Relaxed surfaces of CoGaAl2 (Cmcm)

Miller indices refer to the conventional cell with roughly a = 3.2 Å, b = 9.1 Å, c = 7.9 Å. A slab's termination, or an adsorbate's site, needn't be the most stable one. Unless it was free, the lattice is the bulk crystal's, which may come from another functional.

A (110) slab (16 Al, 8 Co and 8 Ga atoms), relaxed in r2SCAN:
32
Lattice="4.8263 0 0 0 8.095 0 0 0 25.6042" pbc="T T F"
Ga 3.565 2.024 7.223
Co 1.174 2.024 7.98
Al 2.135 4.311 8.076
Al 2.135 7.832 8.076
Al 4.64 0.256 8.934
Al 4.64 3.791 8.934
Co 0.965 6.071 9.27
Ga 3.392 6.071 9.756
Ga 2.615 2.024 9.932
Co 0.253 2.024 10.643
Al 1.341 4.418 10.979
Al 1.341 7.725 10.979
Al 3.76 0.36 11.785
Al 3.76 3.687 11.785
Co 4.767 6.071 12.058
Ga 1.656 2.024 12.732
Ga 2.474 6.071 12.873
Co 4.189 2.024 13.546
Al 0.37 4.408 13.82
Al 0.37 7.735 13.82
Al 2.789 0.37 14.626
Al 2.789 3.677 14.626
Co 3.877 6.071 14.961
Ga 1.515 6.071 15.672
Ga 0.738 2.024 15.849
Co 3.165 2.024 16.335
Al 4.316 4.304 16.671
Al 4.316 7.839 16.671
Al 1.995 0.263 17.528
Al 1.995 3.784 17.528
Co 2.956 6.071 17.625
Ga 0.565 6.071 18.381
